Computed properties of Mg4As2S (P-6m2)

This crystal was built from Mg4As2Se (P-6m2; itself a randomly generated crystal) by replacing Se by S.

Method
We optimised the atoms and lattice with plane-wave PBEsol in GPAW, keeping the symmetry. We then ran G0W0@PBE (VASP) on the result. For comparison we relaxed it with PBEsol+SOC (VASP).

Computing times, on virtual CPUs of a shared Intel Xeon (Granite Rapids) server
Method | k-points | One run
PBEsol (GPAW) | 7×7×2 | 2.3 min on 2 CPUs
PBEsol+SOC (VASP) | 7×7×2 | not given
r2SCAN (VASP) | 7×7×2 | not given
HSE06+D3(BJ)-ATM (our DFT code) | 4×4×1 | not given
G0W0@PBE (VASP) | 3×3×1 | not given
One run is the wall time to compute the 7-atom cell from scratch, at fixed geometry with those k-points, plus any analysis of its bands, orbitals and charges, which differs between methods.

The G0W0@PBE k-mesh misses a band edge, which was reached by a step of 0.08 eV along the PBEsol bands. The formation energy's elemental references include the S8 molecule.

Structure
The crystal is hexagonal (P-6m2). Its primitive cell in extended XYZ format, in Å:
7
Lattice="4.4424 0 0 -2.2212 3.8472 0 0 0 10.6336" pbc="T T T"
Mg 2.221 1.282 2.78
Mg 2.221 1.282 7.853
Mg 0 2.565 5.317
Mg 0 2.565 0
As 0 2.565 2.442
As 0 2.565 8.192
S 2.221 1.282 5.317

Stability
At 0 K, PBEsol finds it unstable against strain.

Properties
Property | PBEsol | G0W0@PBE | PBEsol+SOC
Band gap (eV) | 0.55 | 1.30 | 0.47
Formation energy (eV/atom) | −0.637 | n/a | −0.635
Volume per atom (Å³) | 25.96 | n/a | 25.97
Harmonic-mean electron mass (m_e) | 0.134 | n/a | 0.133
Harmonic-mean hole mass (m_e) | 0.49 | n/a | 0.49
Highest TO phonon at Γ (cm⁻¹) | 437 | n/a | n/a

In PBEsol the gap is indirect; the valence edge is mainly As p. r2SCAN in the program VASP disagrees on the formation energy, giving −0.831 eV/atom.